Relaxed surfaces of La5Y3O12 (I212121)

Miller indices refer to the conventional cell with roughly a = 11.0 Å, b = 11.0 Å, c = 11.1 Å. A slab's termination, or an adsorbate's site, needn't be the most stable one. Unless it was free, the lattice is the bulk crystal's, which may come from another functional.

A (111) slab (40 La, 96 O and 24 Y atoms), relaxed in r2SCAN with the first 71 atoms held:
160
Lattice="15.6563 0 0 7.8224 13.6185 0 0 0 27.4791" pbc="T T F"
O 7.588 0.302 11.274
O 7.777 13.27 11.322
O 12.037 6.897 11.355
O 15.37 6.85 11.422
O 6.108 3.242 11.531
O 9.75 3.322 11.64
O 21.713 10.636 11.576
O 11.996 0.037 11.651
O 13.522 3.767 11.662
La 1.964 0.89 11.968
La 9.792 0.957 12.015
La 13.955 1.357 11.993
Y 11.475 4.776 11.974
La 10.007 8.149 12.018
La 15.414 11.569 11.996
Y 7.862 4.578 12.207
Y 15.63 4.657 12.189
Y 11.717 11.424 12.154
Y 19.605 11.434 12.235
La 5.63 1.071 12.4
La 4.165 4.478 12.397
La 17.4 7.898 12.375
La 5.875 8.348 12.425
La 13.704 8.281 12.377
Y 8.104 11.272 12.419
O 15.965 2.453 12.826
O 17.697 5.539 12.755
O 6.073 5.946 12.76
O 9.599 5.935 12.827
O 19.334 9.236 12.814
O 17.538 12.266 12.872
O 3.62 2.227 13.148
O 8.073 9.016 13.128
O 15.732 9.469 13.116
O 11.675 9.379 13.244
O 9.98 12.467 13.22
O 13.506 12.409 13.253
O 11.802 4.421 14.226
O 13.477 1.276 14.33
O 9.834 1.406 14.368
O 7.783 4.211 14.525
O 15.416 4.862 14.477
O 7.542 11.409 14.625
O 19.865 11.456 14.558
O 13.936 7.801 14.734
O 6.062 1.577 14.779
O 17.579 7.882 14.843
O 4.168 4.597 14.854
O 5.694 8.326 14.865
La 15.42 2.51 15.199
La 9.792 5.449 15.171
La 17.621 5.516 15.218
La 6.127 5.917 15.196
Y 19.304 9.335 15.176
La 17.835 12.708 15.221
Y 3.955 2.375 15.438
Y 11.723 2.365 15.357
Y 15.69 9.138 15.41
Y 7.802 9.216 15.392
Y 8.109 2.212 15.622
La 13.458 5.631 15.603
La 11.993 9.038 15.6
La 9.572 12.458 15.577
La 21.532 12.841 15.58
La 13.704 12.908 15.627
O 3.683 0.177 16.017
O 8.137 7.013 16.029
O 9.869 10.098 15.958
O 13.902 10.505 15.963
O 17.427 10.494 16.029
O 1.887 3.207 16.075
O 5.69 5.784 8.031
O 19.583 8.957 8.033
O 17.649 5.875 8.088
O 7.732 9.274 8.301
O 4.081 2.257 8.393
O 7.593 2.218 8.487
O 15.547 8.859 8.488
O 11.964 9.074 8.487
O 9.752 12.435 8.489
O 21.79 12.366 8.517
O 13.505 12.837 8.548
O 13.827 6.102 8.634
La 2.218 3.685 8.809
Y 19.536 6.855 8.845
La 7.482 6.996 8.839
La 17.636 9.867 8.832
La 9.812 10.047 8.791
La 13.881 10.421 8.77
Y 3.665 0.191 8.899
Y 7.659 0.115 9.117
La 5.83 3.689 9.069
La 21.33 10.11 9.097
La 9.482 3.304 9.246
Y 15.921 6.758 9.194
Y 11.864 6.956 9.188
Y 7.891 13.523 9.156
La 13.73 3.903 9.279
La 19.896 13.456 9.262
O 9.946 0.956 9.511
O 13.879 1.447 9.521
O 11.47 4.664 9.56
O 15.956 11.569 9.604
O 1.678 1.4 9.673
O 9.748 7.664 9.69
O 7.947 4.89 9.938
O 15.882 4.406 9.958
O 19.253 11.319 9.975
O 3.799 4.772 10.058
O 5.74 7.831 10.085
O 17.822 7.942 10.065
O 13.466 10.353 11.093
O 9.842 10.473 11.134
O 11.785 13.47 11.067
O 15.772 0.416 16.278
O 11.428 6.822 16.294
O 15.881 13.56 16.29
O 9.985 3.391 16.441
O 11.691 0.337 16.479
O 13.512 3.353 16.488
O 19.635 8.994 17.401
O 5.656 5.786 17.518
O 17.685 5.959 17.509
O 4.247 2.389 17.706
O 15.545 8.802 17.673
O 7.62 9.451 17.656
O 7.535 2.29 17.806
O 13.83 6.196 17.924
O 21.85 12.382 17.927
O 12.044 9.19 18.087
O 9.754 12.366 18.069
Y 3.579 0.346 18.211
O 13.44 12.918 18.157
La 14.04 10.5 18.343
La 9.778 9.963 18.353
Y 7.916 0.13 18.453
Y 15.692 0.224 18.454
Y 11.693 6.863 18.459
La 7.592 7.021 18.504
La 17.635 10.02 18.464
La 2.156 3.656 18.554
Y 16.042 6.767 18.627
Y 19.539 6.9 18.707
La 21.211 10.092 18.69
La 11.996 0.029 18.81
La 9.602 3.374 18.774
La 13.731 3.815 18.839
La 5.829 3.858 18.754
O 15.927 11.62 18.954
O 9.819 1.028 19.149
O 1.809 1.373 19.057
O 13.948 1.432 19.119
O 11.56 4.738 19.097
O 9.779 7.764 19.063
O 19.381 11.463 19.212
O 15.79 4.652 19.31
O 7.918 4.806 19.27
O 3.889 4.83 19.543
O 17.686 7.92 19.502
O 5.695 7.952 19.52

A (011) slab (20 La, 48 O and 12 Y atoms), relaxed in r2SCAN with the first 32 atoms held:
80
Lattice="9.6086 0 0 -3.2357 9.0474 0 0 0 29.8815" pbc="T T F"
La 0.14 3.716 11.993
La 3.302 8.203 11.993
O 5.77 8.066 12.11
O -1.245 5.75 12.202
O 0.945 7.837 12.178
Y 3.371 1.01 12.267
O 8.619 2.403 13.635
O 5.797 4.58 13.618
La 3.357 4.404 13.677
O -1.123 8.965 13.823
Y 6.331 2.313 13.908
Y -0.126 6.853 13.946
O 0.98 4.817 13.998
O 6.904 0.084 14.185
La 9.366 0.171 14.179
O 4.065 2.17 14.206
La -0.282 3.583 15.675
O 0.951 7.92 15.7
O -1.16 5.879 15.763
La 2.952 0.928 15.921
O 3.678 5.439 15.856
La 6.113 5.416 15.921
O 6.954 3.131 15.985
O 0.6 1.399 16.142
O 5.762 7.772 16.078
La 3.304 7.825 16.167
O 3.746 2.395 17.636
O 0.826 4.365 17.657
La 0.078 6.713 17.663
O 7.277 0.381 17.844
Y 9.567 0.025 17.896
Y 3.117 4.576 17.934
La 2.905 8.047 7.929
O 0.568 0.878 8.054
O 5.326 1.163 8.075
O 7.565 3.785 8.097
La 2.96 0.86 8.2
La 6.079 5.467 8.206
La 0.219 3.186 8.35
O 0.763 7.697 8.321
O 3.833 5.964 8.363
O 2.585 3.059 8.49
La 6.548 2.195 9.727
O 6.951 6.881 9.736
O 4.057 8.841 9.76
Y 9.587 0.034 10.046
Y 3.138 4.529 10.01
O 0.881 4.861 9.993
O 5.489 4.353 10.123
O -0.662 2.201 10.302
La -0.281 6.937 10.312
O 2.279 0.263 10.395
O 5.598 1.462 11.849
O 2.498 3.092 11.823
O 3.762 5.874 11.84
Y 6.101 5.857 11.755
O -0.961 8.834 17.982
La 6.072 2.469 18.075
O 5.412 4.837 18.219
O 2.443 6.783 18.229
Y 2.867 1.3 19.567
O 0.567 1.328 19.651
O -0.939 5.912 19.669
O 5.677 7.67 19.718
La 0.058 3.636 19.852
O 5.146 1.256 20.035
O 7.265 3.357 19.985
O 2.541 3.589 19.989
La 3.311 8.265 19.978
Y 6.438 5.549 20.232
O -0.631 8.945 21.254
O 2.159 6.824 21.426
Y 6.216 2.355 21.515
Y -0.205 6.756 21.535
La -3.016 8.881 21.534
O 7.562 0.664 21.713
O 5.132 4.309 21.661
O 0.502 4.596 21.92
La 2.811 4.762 21.933
O -2.347 6.735 21.968

A (110) slab (20 La, 48 O and 12 Y atoms), relaxed in r2SCAN with the first 34 atoms held:
80
Lattice="9.6086 0 0 -3.1466 9.0788 0 0 0 29.8783" pbc="T T F"
O -0.998 5.855 11.942
La 2.976 0.814 11.983
La 6.255 5.42 11.983
O 5.894 7.788 12.024
O 7.097 3.106 12.061
O 0.635 1.314 12.175
La 3.426 7.82 12.201
O 3.843 2.373 13.639
O 0.954 4.394 13.699
Y 0.26 6.654 13.668
O 7.323 0.308 13.868
Y 6.468 9.041 13.912
Y 3.219 4.581 13.972
O -0.826 8.66 13.992
La 6.216 2.415 14.185
O 5.508 4.772 14.187
O 2.466 6.779 14.23
La 3.001 1.283 15.648
O 0.566 1.328 15.7
O -0.588 6.025 15.714
O 5.782 7.71 15.666
La 0.245 3.732 15.897
La 3.429 8.205 15.897
O 5.337 1.187 16.128
O 7.477 3.248 16.094
O 2.685 3.695 16.08
La 6.638 5.534 16.146
O 2.397 6.828 17.564
La -2.954 8.942 17.609
O -0.496 9.045 17.607
O 5.252 4.334 17.802
Y 0.074 6.82 17.822
O 7.448 0.219 17.926
Y 6.371 2.271 17.882
O 5.79 1.434 7.993
O 2.275 2.964 8.043
La 6.306 5.949 7.953
O 4 5.971 8.067
La 0.173 3.731 8.166
La 3.518 8.308 8.168
O -1.04 5.701 8.331
La 3.506 0.973 8.359
O 5.937 8.068 8.454
O 1.335 7.904 8.634
O 8.789 2.322 9.65
La 3.419 4.415 9.673
O 5.937 4.524 9.723
Y 6.447 2.278 9.97
O 1.029 4.729 10.039
Y 0.012 6.851 10.02
O -1.097 8.885 9.971
O 7.071 0.113 10.304
Y 9.418 0.163 10.323
O 4.178 2.114 10.28
La -0.166 3.548 11.782
O 1.062 7.857 11.845
O 3.78 5.431 11.874
O 0.641 4.626 18.109
Y 3.004 4.718 18.057
O -2.227 6.673 18.178
O 7.469 3.315 19.633
La 3.073 8.092 19.627
O 0.586 1.02 19.68
O 5.387 1.294 19.688
La 3.039 0.903 19.819
O 2.651 3.293 19.834
La 6.243 5.365 19.919
O 0.641 7.632 19.923
O 3.908 5.852 19.983
La 0.211 3.42 20.218
Y 6.739 2.103 21.337
O 7.167 6.964 21.409
O 4.255 8.978 21.376
Y 3.28 4.493 21.477
Y 0.001 0.159 21.587
O 5.335 3.799 21.704
O 1.159 5.082 21.743
O 2.29 0.194 21.933
O -0.756 2.201 21.949
La -0.272 7.049 21.93
